Relaxed structures: GaAs/AlAs on AlP(001)

Each layer is strained to the substrate's lattice, and an alloy is one quasirandom cell.

A superlattice of the two layers (Al6As12Ga6), relaxed in r2SCAN:
24
Lattice="3.8629 0 0 0 3.8629 0 0 0 34.9993" pbc="T T T"
Ga 0 0 0.718
As 1.931 0 2.172
Ga 1.931 1.931 3.626
As 0 1.931 5.08
Ga 0 0 6.534
As 1.931 0 7.988
Ga 1.931 1.931 9.442
As 0 1.931 10.896
Ga 0 0 12.349
As 1.931 0 13.802
Ga 1.931 1.931 15.256
As 0 1.931 16.714
Al 0 0 18.173
As 1.931 0 19.635
Al 1.931 1.931 21.098
As 0 1.931 22.56
Al 0 0 24.023
As 1.931 0 25.486
Al 1.931 1.931 26.948
As 0 1.931 28.411
Al 0 0 29.874
As 1.931 0 31.337
Al 1.931 1.931 32.8
As 0 1.931 34.259
